Relaxed structures from a DFT study of vanadium on W's site in free-standing monolayer WSe2 (2H) under 4% biaxial tension

They can include metastable forms and reference structures, such as a clean host or a free molecule. Learned potentials proposed many of the starting structures, and made any amorphous part.

A slab (Se72VW35, charge +1, net moment 4 μB), relaxed in HSE06:
108
Lattice="20.5122 0 0 -10.2561 17.7641 0 0 0 19" pbc="T T F"
Se 3.399 1.968 7.903
Se 6.834 1.974 7.885
Se 10.256 1.973 7.88
Se 13.677 1.975 7.884
Se 17.113 1.968 7.902
Se 0 2.092 7.892
Se 5.13 4.936 7.882
Se 8.546 4.928 7.885
Se 11.966 4.929 7.885
Se 15.382 4.937 7.882
Se -1.72 5.011 7.866
Se 1.72 5.011 7.866
Se -3.424 7.914 7.881
Se 0 7.927 7.882
Se 3.424 7.914 7.881
Se 6.838 7.887 7.881
Se 10.256 7.883 7.883
Se 13.674 7.888 7.881
Se -5.12 10.844 7.879
Se 5.12 10.844 7.879
Se 8.541 10.834 7.883
Se 11.972 10.834 7.883
Se -1.707 10.866 7.88
Se 1.707 10.865 7.879
Se -6.797 13.774 7.86
Se -3.409 13.812 7.886
Se 0 13.818 7.878
Se 3.409 13.812 7.885
Se 6.797 13.773 7.859
Se 10.256 13.787 7.893
Se -8.541 16.742 7.931
Se 8.543 16.742 7.93
Se -5.1 16.757 7.869
Se -1.705 16.778 7.884
Se 1.704 16.778 7.883
Se 5.1 16.757 7.867
W 10.256 0.005 9.502
V 0.002 0.138 9.499
W 5.122 2.963 9.502
W 8.549 2.954 9.502
W 11.963 2.954 9.501
W 15.391 2.963 9.5
W -1.706 3.078 9.5
W 1.706 3.078 9.501
W -3.429 5.946 9.501
W 3.43 5.945 9.502
W 6.835 5.919 9.502
W 10.256 5.914 9.502
W 13.677 5.919 9.502
W 0 5.959 9.502
W -1.712 8.901 9.502
W 1.712 8.901 9.502
W 5.132 8.881 9.501
W 8.545 8.866 9.501
W 11.968 8.866 9.502
W 15.38 8.881 9.502
W -6.823 11.822 9.501
W -3.415 11.837 9.502
W 3.416 11.837 9.501
W 6.823 11.822 9.5
W 10.256 11.815 9.5
W 0 11.85 9.501
W -8.482 14.702 9.5
W 8.482 14.702 9.499
W -5.124 14.794 9.501
W -1.7 14.803 9.502
W 1.701 14.803 9.501
W 5.125 14.794 9.499
W -6.777 17.719 9.501
W 6.776 17.719 9.499
W -3.418 17.762 9.502
W 3.418 17.762 9.5
Se 3.398 1.967 11.1
Se 6.834 1.974 11.119
Se 10.256 1.973 11.124
Se 13.678 1.974 11.118
Se 17.113 1.967 11.098
Se 0 2.09 11.109
Se 5.13 4.936 11.122
Se 8.546 4.929 11.119
Se 11.966 4.928 11.119
Se 15.382 4.936 11.121
Se -1.72 5.01 11.136
Se 1.72 5.01 11.137
Se -3.424 7.914 11.122
Se 0 7.927 11.121
Se 3.424 7.914 11.122
Se 6.838 7.888 11.123
Se 10.256 7.883 11.121
Se 13.674 7.888 11.123
Se -5.12 10.845 11.124
Se 5.12 10.845 11.123
Se 8.541 10.835 11.118
Se 11.971 10.835 11.119
Se -1.707 10.866 11.124
Se 1.708 10.866 11.123
Se -6.798 13.774 11.141
Se -3.409 13.812 11.117
Se 0.001 13.819 11.124
Se 3.41 13.812 11.116
Se 6.798 13.774 11.14
Se 10.256 13.788 11.106
Se -8.542 16.742 11.069
Se 8.543 16.742 11.068
Se -5.1 16.757 11.134
Se -1.704 16.778 11.119
Se 1.705 16.778 11.118
Se 5.101 16.757 11.132

A slab (Se72VW35, net moment 1 μB), relaxed in HSE06:
108
Lattice="20.5122 0 0 -10.2561 17.7641 0 0 0 19" pbc="T T F"
Se 0.002 2 7.922
Se 3.411 1.968 7.891
Se 6.837 1.974 7.887
Se 10.256 1.975 7.883
Se 13.675 1.975 7.883
Se 17.106 1.967 7.89
Se 5.128 4.934 7.887
Se 8.546 4.934 7.885
Se 11.965 4.935 7.883
Se 15.384 4.934 7.883
Se -1.713 4.967 7.882
Se 1.714 4.963 7.885
Se -3.421 7.903 7.881
Se 0 7.91 7.881
Se 3.42 7.902 7.882
Se 6.838 7.894 7.885
Se 10.256 7.895 7.884
Se 13.673 7.895 7.883
Se 5.122 10.85 7.881
Se -5.123 10.851 7.881
Se -1.707 10.857 7.881
Se 1.708 10.856 7.881
Se 8.547 10.855 7.885
Se 11.965 10.856 7.886
Se -6.814 13.799 7.883
Se -3.407 13.81 7.881
Se 0 13.814 7.88
Se 3.406 13.808 7.879
Se 6.815 13.798 7.882
Se 10.258 13.826 7.889
Se -8.525 16.765 7.921
Se -5.102 16.767 7.884
Se -1.703 16.775 7.881
Se 1.701 16.775 7.88
Se 5.099 16.764 7.88
Se 8.526 16.764 7.92
W 10.256 0 9.5
W 13.661 -0.001 9.499
W -1.706 3.004 9.501
W 1.712 2.998 9.503
W 5.123 2.958 9.503
W 8.548 2.961 9.501
W 11.966 2.96 9.5
W 15.39 2.957 9.499
W -3.425 5.934 9.5
W 0 5.944 9.502
W 3.424 5.935 9.503
W 6.838 5.921 9.502
W 10.256 5.921 9.501
W 13.675 5.921 9.5
W -5.128 8.883 9.5
W -1.709 8.888 9.5
W 1.709 8.888 9.501
W 5.127 8.883 9.501
W 8.547 8.882 9.502
W 11.965 8.881 9.501
W -6.829 11.832 9.501
W -3.414 11.839 9.5
W 0 11.843 9.499
W 3.414 11.84 9.5
W 6.828 11.831 9.501
W 10.255 11.849 9.501
W -8.515 14.781 9.502
W -5.11 14.793 9.501
W -1.704 14.801 9.5
W 1.704 14.8 9.499
W 5.108 14.792 9.499
W 8.516 14.783 9.501
W -6.803 17.748 9.503
W 6.801 17.739 9.5
V -10.251 17.761 9.502
W -3.405 17.762 9.502
Se 0 2 11.083
Se 3.411 1.968 11.116
Se 6.838 1.974 11.118
Se 10.257 1.974 11.117
Se 13.675 1.974 11.115
Se 17.104 1.967 11.11
Se 5.128 4.935 11.119
Se 8.548 4.934 11.119
Se 11.966 4.934 11.117
Se 15.384 4.933 11.116
Se -1.714 4.967 11.12
Se 1.713 4.965 11.121
Se -3.421 7.903 11.119
Se 0 7.911 11.121
Se 3.42 7.904 11.121
Se 6.838 7.895 11.118
Se 10.256 7.895 11.118
Se 13.674 7.894 11.117
Se -5.122 10.851 11.119
Se -1.707 10.857 11.119
Se 1.707 10.858 11.119
Se 5.121 10.851 11.12
Se 8.546 10.856 11.117
Se 11.965 10.855 11.117
Se -6.814 13.798 11.12
Se -3.406 13.809 11.12
Se 0 13.814 11.118
Se 3.406 13.809 11.119
Se 6.813 13.798 11.118
Se 10.257 13.826 11.114
Se -8.525 16.764 11.085
Se -5.101 16.765 11.121
Se -1.701 16.774 11.12
Se 1.702 16.774 11.117
Se 5.098 16.764 11.118
Se 8.524 16.764 11.082

A slab (Se72VW35, net moment 3 μB), relaxed in HSE06:
108
Lattice="20.5122 0 0 -10.2561 17.7641 0 0 0 19" pbc="T T F"
Se -0.027 1.99 7.937
Se 3.398 1.961 7.903
Se 6.838 1.971 7.882
Se 10.249 1.975 7.883
Se 13.658 1.977 7.884
Se 17.076 1.981 7.897
Se 5.124 4.93 7.887
Se 8.541 4.935 7.886
Se 11.957 4.938 7.884
Se 15.373 4.947 7.884
Se -1.724 4.994 7.86
Se 1.706 4.972 7.87
Se -3.424 7.911 7.88
Se 0.001 7.909 7.885
Se 3.422 7.902 7.883
Se 6.837 7.896 7.882
Se 10.252 7.896 7.883
Se 13.668 7.899 7.884
Se -5.116 10.847 7.878
Se -1.702 10.855 7.881
Se 1.712 10.856 7.88
Se 5.127 10.854 7.88
Se 8.546 10.858 7.886
Se 11.969 10.853 7.883
Se -6.805 13.784 7.882
Se -3.397 13.8 7.88
Se 0.006 13.809 7.88
Se 3.413 13.809 7.884
Se 6.833 13.814 7.883
Se 10.262 13.817 7.879
Se -8.461 16.729 7.886
Se -5.066 16.747 7.871
Se -1.694 16.769 7.883
Se 1.697 16.773 7.881
Se 5.072 16.757 7.86
Se 8.517 16.801 7.926
W 10.257 0 9.501
W 5.126 2.949 9.501
W 1.703 3.036 9.5
W 8.541 2.958 9.502
W 11.953 2.964 9.501
W 15.365 2.971 9.5
W -1.759 3.072 9.499
W -3.427 5.946 9.5
W -0.007 5.935 9.5
W 3.415 5.929 9.501
W 6.831 5.924 9.501
W 10.25 5.924 9.501
W 13.666 5.929 9.501
W -5.129 8.885 9.501
W -1.712 8.889 9.501
W 1.713 8.891 9.501
W 5.13 8.884 9.501
W 8.545 8.881 9.501
W 11.96 8.883 9.501
W -6.818 11.82 9.5
W -3.409 11.833 9.501
W 0.006 11.84 9.501
W 3.418 11.836 9.5
W 6.828 11.84 9.499
W 10.261 11.847 9.499
W -8.512 14.768 9.499
W -5.095 14.784 9.5
W -1.696 14.793 9.501
W 1.704 14.799 9.5
W 5.115 14.804 9.499
W 8.547 14.784 9.498
V -10.151 17.663 9.497
W -6.758 17.7 9.5
W 6.725 17.745 9.498
W -3.395 17.761 9.501
W 3.397 17.76 9.5
Se -0.027 1.989 11.061
Se 3.397 1.96 11.097
Se 6.838 1.971 11.121
Se 10.25 1.975 11.12
Se 13.659 1.976 11.116
Se 17.076 1.979 11.101
Se 5.124 4.929 11.115
Se 8.541 4.936 11.117
Se 11.958 4.938 11.118
Se 15.373 4.946 11.116
Se -1.724 4.993 11.14
Se 1.705 4.971 11.13
Se -3.424 7.91 11.121
Se 0.001 7.909 11.116
Se 3.422 7.903 11.118
Se 6.837 7.896 11.119
Se 10.252 7.897 11.119
Se 13.668 7.899 11.118
Se -5.117 10.847 11.123
Se -1.702 10.855 11.121
Se 1.712 10.857 11.121
Se 5.127 10.855 11.12
Se 8.546 10.859 11.113
Se 11.968 10.854 11.117
Se -6.806 13.785 11.117
Se -3.397 13.8 11.122
Se 0.006 13.809 11.122
Se 3.414 13.809 11.116
Se 6.834 13.815 11.114
Se 10.261 13.818 11.118
Se -8.463 16.729 11.111
Se -5.067 16.747 11.129
Se -1.694 16.769 11.12
Se 1.698 16.772 11.12
Se 5.074 16.757 11.137
Se 8.518 16.801 11.069

A slab (Se72VW35, charge +2, net moment 1 μB), relaxed in HSE06:
108
Lattice="20.5122 0 0 -10.2561 17.7641 0 0 0 19" pbc="T T F"
Se 0.002 2.001 7.91
Se 3.405 1.959 7.898
Se 6.835 1.976 7.884
Se 10.256 1.977 7.882
Se 13.671 1.975 7.883
Se 17.09 1.976 7.877
Se 5.129 4.933 7.881
Se 8.545 4.933 7.885
Se 11.961 4.936 7.882
Se 15.381 4.937 7.883
Se -1.717 4.954 7.883
Se 1.71 4.971 7.873
Se -3.423 7.901 7.88
Se -0.001 7.905 7.881
Se 3.421 7.898 7.884
Se 6.838 7.894 7.881
Se 10.256 7.896 7.884
Se 13.672 7.893 7.881
Se -5.122 10.848 7.881
Se -1.708 10.854 7.881
Se 1.707 10.856 7.88
Se 5.126 10.851 7.883
Se 8.548 10.855 7.88
Se 11.963 10.856 7.883
Se -6.799 13.788 7.867
Se -3.406 13.809 7.883
Se 0.002 13.815 7.881
Se 3.409 13.811 7.88
Se 6.807 13.797 7.872
Se 10.262 13.834 7.896
Se -8.513 16.758 7.921
Se -5.084 16.757 7.867
Se -1.7 16.776 7.882
Se 1.702 16.777 7.879
Se 5.107 16.773 7.881
Se 8.524 16.762 7.908
W 10.257 0.004 9.499
W 17.069 0.004 9.498
V 20.498 0.007 9.501
W 1.694 3.023 9.5
W 5.121 2.961 9.501
W 8.547 2.957 9.5
W 11.964 2.965 9.499
W 15.383 2.961 9.498
W 18.786 2.981 9.499
W -3.425 5.935 9.499
W -0.001 5.937 9.5
W 3.425 5.922 9.5
W 6.836 5.922 9.5
W 10.253 5.923 9.499
W 13.67 5.92 9.499
W -1.713 8.882 9.499
W 1.71 8.888 9.499
W 5.131 8.88 9.499
W 8.545 8.882 9.499
W 11.968 8.883 9.499
W 15.38 8.879 9.499
W -6.83 11.833 9.499
W -3.413 11.836 9.499
W -0.001 11.843 9.499
W 3.414 11.839 9.498
W 6.839 11.836 9.498
W 10.252 11.848 9.499
W -8.475 14.76 9.499
W -5.115 14.796 9.5
W -1.701 14.801 9.499
W 1.707 14.805 9.498
W 5.113 14.795 9.498
W 8.486 14.786 9.498
W -6.765 17.721 9.5
W -3.407 17.762 9.5
W 3.403 17.762 9.498
Se 0.001 2.002 11.09
Se 3.405 1.959 11.103
Se 6.835 1.975 11.116
Se 10.257 1.977 11.117
Se 13.671 1.974 11.114
Se 17.089 1.975 11.12
Se 5.129 4.933 11.119
Se 8.545 4.933 11.115
Se 11.962 4.936 11.116
Se 15.381 4.937 11.114
Se -1.717 4.954 11.116
Se 1.71 4.971 11.127
Se -3.423 7.9 11.119
Se -0.001 7.906 11.118
Se 3.421 7.899 11.115
Se 6.838 7.895 11.118
Se 10.256 7.897 11.114
Se 13.672 7.893 11.117
Se -5.122 10.847 11.117
Se -1.707 10.854 11.117
Se 1.708 10.857 11.117
Se 5.126 10.852 11.114
Se 8.548 10.855 11.118
Se 11.963 10.856 11.115
Se -6.798 13.788 11.132
Se -3.406 13.809 11.116
Se 0.003 13.815 11.117
Se 3.409 13.812 11.116
Se 6.806 13.798 11.125
Se 10.261 13.834 11.102
Se -8.512 16.757 11.079
Se -5.084 16.757 11.133
Se -1.699 16.776 11.117
Se 1.703 16.777 11.118
Se 5.107 16.773 11.114
Se 8.523 16.761 11.089

A slab (Se72VW35, charge -1), relaxed in r2SCAN+rVV10:
108
Lattice="20.5869 0 0 -10.2934 17.8287 0 0 0 19" pbc="T T F"
Se 0.002 1.951 7.907
Se 3.428 1.977 7.88
Se 6.861 1.977 7.881
Se 10.295 1.979 7.88
Se 13.729 1.978 7.882
Se 17.163 1.977 7.882
Se -1.712 4.953 7.878
Se 1.713 4.953 7.878
Se 5.143 4.951 7.88
Se 8.577 4.951 7.88
Se 12.011 4.951 7.88
Se 15.444 4.951 7.881
Se -3.429 7.925 7.879
Se 0 7.925 7.879
Se 3.43 7.924 7.879
Se 6.861 7.924 7.88
Se 10.294 7.925 7.879
Se 13.726 7.924 7.88
Se -5.144 10.896 7.878
Se -1.714 10.895 7.878
Se 1.716 10.895 7.879
Se 5.145 10.895 7.878
Se 8.577 10.899 7.881
Se 12.01 10.899 7.881
Se -6.859 13.868 7.878
Se -3.429 13.866 7.879
Se 0.001 13.865 7.878
Se 3.431 13.866 7.88
Se 6.861 13.868 7.879
Se 10.295 13.873 7.88
Se -5.146 16.835 7.877
Se -1.714 16.835 7.878
Se 1.716 16.836 7.879
Se 5.148 16.835 7.878
Se -8.602 16.852 7.907
Se 8.604 16.852 7.909
V 0.001 0 9.5
W -1.716 2.978 9.5
W 1.72 2.978 9.5
W 5.145 2.969 9.499
W 8.579 2.969 9.499
W 12.011 2.969 9.499
W 15.445 2.969 9.5
W -3.427 5.946 9.5
W 0.001 5.945 9.5
W 3.427 5.945 9.5
W 6.86 5.942 9.499
W 10.294 5.943 9.499
W 13.727 5.942 9.499
W -5.144 8.916 9.499
W -1.714 8.916 9.499
W 1.715 8.916 9.499
W 5.144 8.916 9.499
W 8.578 8.916 9.499
W 12.01 8.915 9.499
W -6.856 11.887 9.499
W -3.428 11.884 9.499
W 0.001 11.885 9.499
W 3.43 11.885 9.499
W 6.857 11.887 9.5
W 10.293 11.89 9.499
W 8.575 14.849 9.5
W -8.572 14.85 9.5
W -5.143 14.856 9.499
W -1.712 14.855 9.499
W 1.715 14.855 9.499
W 5.145 14.856 9.5
W -6.852 17.826 9.5
W -3.429 17.823 9.499
W 0.001 17.826 9.499
W 3.431 17.822 9.5
W 6.854 17.825 9.501
Se 0.002 1.951 11.094
Se 3.429 1.978 11.119
Se 6.862 1.978 11.118
Se 10.295 1.979 11.118
Se 13.728 1.978 11.118
Se 17.162 1.978 11.12
Se -1.713 4.954 11.122
Se 1.713 4.953 11.122
Se 5.144 4.951 11.118
Se 8.577 4.951 11.118
Se 12.011 4.951 11.118
Se 15.444 4.952 11.119
Se -3.429 7.925 11.12
Se 0 7.925 11.119
Se 3.43 7.924 11.119
Se 6.861 7.924 11.118
Se 10.294 7.925 11.118
Se 13.726 7.925 11.118
Se -5.144 10.896 11.119
Se -1.714 10.895 11.119
Se 1.715 10.895 11.119
Se 5.145 10.895 11.12
Se 8.577 10.898 11.118
Se 12.011 10.898 11.117
Se -6.858 13.868 11.122
Se -3.428 13.865 11.119
Se 0.001 13.865 11.12
Se 3.43 13.865 11.119
Se 6.861 13.868 11.121
Se 10.295 13.872 11.121
Se -5.146 16.835 11.122
Se -1.714 16.835 11.119
Se 1.715 16.835 11.12
Se 5.147 16.834 11.123
Se -8.601 16.852 11.094
Se 8.605 16.851 11.093

A slab (Se72VW35, charge -1, net moment 2 μB), relaxed in r2SCAN+rVV10:
108
Lattice="20.5869 0 0 -10.2934 17.8287 0 0 0 19" pbc="T T F"
Se -0.01 1.992 7.929
Se 3.431 1.973 7.881
Se 6.864 1.977 7.884
Se 10.293 1.98 7.881
Se 13.723 1.978 7.884
Se 17.16 1.979 7.888
Se -1.717 4.993 7.873
Se 1.72 4.969 7.881
Se 5.146 4.951 7.884
Se 8.578 4.952 7.881
Se 12.01 4.952 7.882
Se 15.442 4.955 7.883
Se -3.43 7.935 7.879
Se 0.004 7.937 7.88
Se 3.434 7.93 7.878
Se 6.864 7.923 7.881
Se 10.294 7.924 7.881
Se 13.725 7.924 7.881
Se -5.136 10.89 7.877
Se -1.709 10.896 7.878
Se 1.716 10.895 7.878
Se 5.143 10.89 7.878
Se 8.578 10.896 7.884
Se 12.014 10.896 7.883
Se -6.836 13.848 7.878
Se -3.416 13.858 7.88
Se 0.003 13.861 7.878
Se 3.422 13.857 7.88
Se 6.85 13.854 7.881
Se 10.3 13.87 7.88
Se -8.546 16.819 7.91
Se -5.117 16.825 7.878
Se -1.706 16.832 7.877
Se 1.706 16.832 7.879
Se 5.111 16.819 7.873
Se 8.563 16.84 7.929
W -1.738 3.038 9.5
W 1.731 2.995 9.5
W 5.142 2.965 9.5
W 8.579 2.971 9.5
W 12.008 2.97 9.5
W 15.444 2.969 9.5
W 6.863 5.942 9.5
W 10.294 5.943 9.5
W 13.725 5.944 9.5
W -3.431 5.961 9.5
W 0.001 5.961 9.5
W 3.433 5.956 9.5
W -5.143 8.917 9.5
W -1.713 8.922 9.5
W 1.72 8.921 9.5
W 5.147 8.914 9.5
W 8.579 8.914 9.5
W 12.01 8.914 9.5
W -6.844 11.875 9.5
W -3.422 11.88 9.5
W 0.004 11.884 9.5
W 3.428 11.879 9.5
W 6.852 11.877 9.5
W 10.297 11.892 9.5
W -8.548 14.819 9.5
W -5.127 14.846 9.5
W 5.132 14.847 9.5
W 8.565 14.83 9.5
W -1.706 14.852 9.5
W 1.711 14.851 9.5
V -10.239 17.795 9.5
W -6.814 17.822 9.5
W -3.413 17.819 9.5
W 0 17.825 9.5
W 3.415 17.82 9.5
W 6.793 17.814 9.5
Se -0.01 1.992 11.072
Se 3.431 1.973 11.12
Se 6.864 1.977 11.116
Se 10.293 1.98 11.118
Se 13.723 1.978 11.116
Se 17.16 1.979 11.112
Se -1.717 4.993 11.127
Se 1.72 4.969 11.119
Se 5.146 4.951 11.116
Se 8.578 4.952 11.119
Se 12.01 4.952 11.118
Se 15.442 4.956 11.116
Se -3.43 7.935 11.121
Se 0.004 7.937 11.12
Se 3.434 7.93 11.122
Se 6.864 7.923 11.119
Se 10.294 7.924 11.119
Se 13.725 7.924 11.118
Se -5.136 10.89 11.122
Se -1.709 10.896 11.122
Se 1.716 10.895 11.122
Se 5.143 10.89 11.122
Se 8.578 10.896 11.116
Se 12.014 10.895 11.116
Se -6.836 13.848 11.122
Se -3.416 13.858 11.12
Se 0.003 13.861 11.122
Se 3.422 13.857 11.12
Se 6.85 13.854 11.119
Se 10.3 13.87 11.12
Se -8.545 16.819 11.09
Se -5.117 16.825 11.122
Se -1.706 16.832 11.123
Se 1.706 16.832 11.121
Se 5.111 16.819 11.127
Se 8.563 16.84 11.072

A slab (Se72VW35, charge -1), relaxed in HSE06:
108
Lattice="20.5122 0 0 -10.2561 17.7641 0 0 0 19" pbc="T T F"
Se 0.004 1.936 7.916
Se 3.417 1.97 7.893
Se 6.834 1.971 7.891
Se 10.254 1.973 7.883
Se 13.677 1.972 7.879
Se 17.101 1.972 7.879
Se -1.705 4.933 7.882
Se 1.707 4.93 7.887
Se 5.124 4.931 7.892
Se 8.544 4.933 7.888
Se 11.965 4.935 7.883
Se 15.388 4.935 7.881
Se -3.418 7.896 7.882
Se 0 7.893 7.884
Se 3.417 7.892 7.886
Se 6.835 7.894 7.887
Se 10.255 7.897 7.886
Se 13.675 7.898 7.884
Se -5.128 10.858 7.885
Se -1.71 10.855 7.882
Se 1.709 10.854 7.881
Se 5.127 10.854 7.882
Se 8.546 10.859 7.886
Se 11.966 10.86 7.888
Se -6.836 13.821 7.888
Se -3.42 13.817 7.887
Se -0.001 13.815 7.88
Se 3.419 13.815 7.878
Se 6.84 13.819 7.879
Se 10.26 13.822 7.886
Se -8.575 16.796 7.92
Se -5.131 16.776 7.89
Se -1.712 16.776 7.885
Se 1.708 16.776 7.878
Se 5.133 16.775 7.875
Se 8.584 16.796 7.912
V 0.001 0 9.503
W 3.426 0.001 9.51
W 17.089 0 9.494
W -1.711 2.965 9.499
W 1.714 2.963 9.507
W 5.126 2.959 9.509
W 8.547 2.959 9.503
W 11.967 2.959 9.496
W 15.388 2.959 9.494
W -3.416 5.924 9.498
W -0.001 5.922 9.502
W 3.414 5.922 9.505
W 6.835 5.921 9.505
W 10.256 5.922 9.501
W 13.676 5.922 9.497
W -5.126 8.884 9.499
W -1.709 8.883 9.499
W 1.708 8.883 9.5
W 5.125 8.883 9.501
W 8.545 8.883 9.502
W 11.965 8.884 9.501
W -6.834 11.845 9.503
W -3.417 11.842 9.5
W 0 11.842 9.497
W 3.417 11.842 9.496
W 6.833 11.845 9.498
W 10.255 11.847 9.502
W -8.544 14.798 9.506
W -5.126 14.803 9.506
W -1.707 14.802 9.5
W 1.709 14.802 9.494
W 5.128 14.803 9.493
W 8.547 14.798 9.499
W -3.417 17.759 9.506
W 0.001 17.762 9.497
W 3.42 17.759 9.492
Se -0.003 1.936 11.09
Se 3.416 1.971 11.125
Se 6.839 1.971 11.121
Se 10.26 1.971 11.114
Se 13.679 1.97 11.108
Se 17.096 1.97 11.111
Se -1.709 4.933 11.117
Se 1.704 4.934 11.123
Se 5.125 4.934 11.121
Se 8.547 4.934 11.118
Se 11.968 4.933 11.113
Se 15.387 4.932 11.111
Se -3.418 7.895 11.115
Se -0.001 7.896 11.116
Se 3.416 7.897 11.118
Se 6.835 7.897 11.118
Se 10.256 7.896 11.116
Se 13.676 7.895 11.114
Se -5.126 10.856 11.117
Se -1.707 10.856 11.115
Se 1.709 10.857 11.113
Se 5.126 10.859 11.114
Se 8.543 10.86 11.115
Se 11.965 10.859 11.117
Se -6.836 13.818 11.123
Se -3.415 13.815 11.117
Se 0.003 13.815 11.113
Se 3.42 13.817 11.109
Se 6.835 13.821 11.113
Se 10.254 13.821 11.119
Se -8.579 16.795 11.094
Se -5.128 16.774 11.125
Se -1.705 16.774 11.117
Se 1.713 16.775 11.11
Se 5.13 16.775 11.11
Se 8.578 16.796 11.085

A slab (Se72VW35, charge -1, net moment 2 μB), relaxed in HSE06:
108
Lattice="20.5122 0 0 -10.2561 17.7641 0 0 0 19" pbc="T T F"
Se -0.028 1.978 7.936
Se 3.416 1.963 7.884
Se 6.838 1.97 7.884
Se 10.251 1.974 7.884
Se 13.664 1.973 7.885
Se 17.089 1.976 7.901
Se 1.708 4.943 7.882
Se 5.123 4.933 7.887
Se 8.542 4.936 7.883
Se 11.961 4.937 7.885
Se 15.379 4.943 7.885
Se -1.717 4.991 7.864
Se -3.421 7.91 7.881
Se 0.003 7.907 7.884
Se 3.419 7.9 7.88
Se 6.835 7.896 7.884
Se 10.252 7.898 7.884
Se 13.671 7.899 7.884
Se -5.118 10.851 7.879
Se -1.704 10.857 7.88
Se 1.71 10.856 7.881
Se 5.124 10.853 7.881
Se 8.545 10.861 7.888
Se 11.968 10.857 7.885
Se -6.81 13.793 7.881
Se -3.404 13.808 7.881
Se 0.002 13.811 7.881
Se 3.41 13.808 7.884
Se 6.829 13.813 7.884
Se 10.264 13.823 7.885
Se -8.479 16.737 7.879
Se -5.094 16.764 7.881
Se -1.7 16.77 7.879
Se 1.695 16.771 7.882
Se 5.076 16.755 7.864
Se 8.529 16.799 7.936
W 1.724 2.979 9.5
W 5.125 2.953 9.499
W 8.544 2.962 9.499
W 11.958 2.961 9.5
W 15.373 2.967 9.5
W -1.742 3.063 9.5
W -3.423 5.944 9.5
W -0.005 5.937 9.499
W 3.415 5.933 9.499
W 6.834 5.922 9.499
W 10.251 5.924 9.5
W 13.67 5.927 9.5
W -5.128 8.887 9.5
W -1.708 8.891 9.5
W 1.713 8.888 9.5
W 5.125 8.884 9.5
W 8.544 8.884 9.5
W 11.963 8.883 9.5
W -6.82 11.828 9.5
W -3.409 11.837 9.5
W 0.003 11.841 9.5
W 3.415 11.836 9.5
W 6.825 11.84 9.5
W 10.261 11.849 9.5
W -8.511 14.77 9.5
W -5.105 14.789 9.5
W -1.7 14.797 9.5
W 1.702 14.798 9.5
W 5.112 14.8 9.5
W 8.538 14.781 9.501
V -10.112 17.681 9.501
W -6.791 17.749 9.5
W 6.732 17.741 9.5
W -3.397 17.756 9.499
W -0.004 17.761 9.5
W 3.396 17.756 9.5
Se -0.028 1.978 11.065
Se 3.417 1.964 11.115
Se 6.838 1.97 11.114
Se 10.251 1.974 11.116
Se 13.664 1.973 11.115
Se 17.089 1.976 11.1
Se 1.708 4.943 11.116
Se 5.123 4.933 11.112
Se 8.542 4.936 11.116
Se 11.96 4.937 11.114
Se 15.379 4.943 11.115
Se -1.716 4.991 11.136
Se -3.421 7.91 11.118
Se 0.003 7.907 11.115
Se 3.419 7.899 11.119
Se 6.835 7.896 11.115
Se 10.252 7.898 11.116
Se 13.672 7.899 11.116
Se -5.117 10.851 11.12
Se -1.704 10.857 11.119
Se 1.709 10.855 11.118
Se 5.124 10.853 11.119
Se 8.545 10.861 11.113
Se 11.968 10.857 11.115
Se -6.809 13.793 11.119
Se -3.404 13.808 11.118
Se 0.002 13.811 11.119
Se 3.41 13.807 11.116
Se 6.829 13.813 11.118
Se 10.264 13.823 11.116
Se -8.478 16.737 11.122
Se -5.094 16.764 11.118
Se -1.7 16.77 11.12
Se 1.695 16.771 11.118
Se 5.075 16.755 11.136
Se 8.529 16.799 11.065
